Relaxed structures: In0.3125Ga0.6875As0.1875Sb0.8125/In0.125Al0.875As0.1875Sb0.8125 on GaSb(001)

Each layer is strained to the substrate's lattice, and an alloy is one quasirandom cell.

A superlattice of the two layers (Al20As9Ga15In13Sb39), relaxed in r2SCAN:
96
Lattice="8.6394 0 0 0 8.6394 0 0 0 36.9605" pbc="T T T"
In 0.014 0.011 0.655
In 4.264 0.004 0.814
Ga 8.568 4.333 0.753
In 4.408 4.331 0.959
As 6.637 4.386 2.329
Sb 2.03 4.319 2.415
Sb 6.51 8.57 2.385
Sb 2.094 0.011 2.533
Ga 6.535 6.37 3.805
In 6.545 2.263 3.885
Ga 2.101 2.211 4.014
Ga 2.121 6.438 3.985
Sb 4.388 6.425 5.375
Sb 4.278 2.202 5.501
Sb 8.58 6.439 5.46
Sb 0.046 2.188 5.641
Ga 4.351 8.601 6.915
Ga 4.428 4.352 7.022
Ga 8.621 8.571 6.996
Ga 8.529 4.38 7.101
Sb 2.184 4.43 8.426
Sb 2.181 8.518 8.449
As 6.453 4.353 8.498
Sb 6.472 8.633 8.509
Ga 6.491 2.284 9.899
In 2.128 2.18 10.018
Ga 6.408 6.386 9.973
Ga 2.25 6.441 10.064
As 4.346 6.438 11.374
Sb 4.444 2.181 11.51
Sb 8.631 6.375 11.485
Sb 8.498 2.299 11.617
In 4.348 8.49 13.008
In 4.396 4.452 13.094
In 8.616 8.61 13.129
Ga 8.546 4.394 13.23
Sb 2.116 4.343 14.719
As 6.52 4.477 14.655
Sb 6.441 8.496 14.799
Sb 2.201 8.627 14.796
In 6.436 2.3 16.135
Ga 2.209 2.192 16.268
Ga 6.468 6.338 16.275
Ga 2.183 6.453 16.299
Sb 0.051 2.257 17.745
Sb 8.638 6.365 17.758
Sb 4.281 2.192 17.901
Sb 4.331 6.427 17.87
In 8.603 8.637 19.331
Al 0.007 4.303 19.388
Al 4.351 8.63 19.403
Al 4.321 4.311 19.487
Sb 2.205 0.073 20.953
Sb 2.12 4.244 20.956
Sb 6.528 4.319 20.993
Sb 6.434 8.63 21.054
Al 2.045 2.155 22.564
Al 6.59 2.167 22.561
In 2.083 6.481 22.591
Al 6.582 6.463 22.584
Sb 4.318 2.164 23.979
As 8.634 2.153 23.999
Sb 4.415 6.474 24.123
As 8.546 6.48 24.086
Al 8.616 0.009 25.374
Al 8.618 4.306 25.372
Al 4.331 0.049 25.568
Al 4.327 4.27 25.56
Sb 2.1 0.025 26.999
Sb 6.532 0.036 27.026
Sb 2.111 4.298 26.986
Sb 6.518 4.285 27.014
Al 2.163 6.475 28.502
Al 6.474 6.477 28.508
Al 2.055 2.17 28.585
Al 6.586 2.166 28.595
As 8.633 2.236 29.96
Sb 0 6.401 29.999
Sb 4.331 2.139 30.052
Sb 4.318 6.498 30.093
In 8.635 0.104 31.507
Al 8.616 4.191 31.452
Al 4.349 4.295 31.601
Al 4.339 0.024 31.68
Sb 2.107 4.188 33.003
Sb 6.542 4.294 33.112
Sb 2.178 0.116 33.21
Sb 6.481 0.011 33.259
In 2.02 6.396 34.669
Al 6.616 6.428 34.716
Al 2.03 2.24 34.777
Al 6.594 2.202 34.751
Sb 4.319 2.221 36.136
Sb 4.386 6.432 36.139
As 8.621 2.294 36.203
As 8.553 6.362 36.243
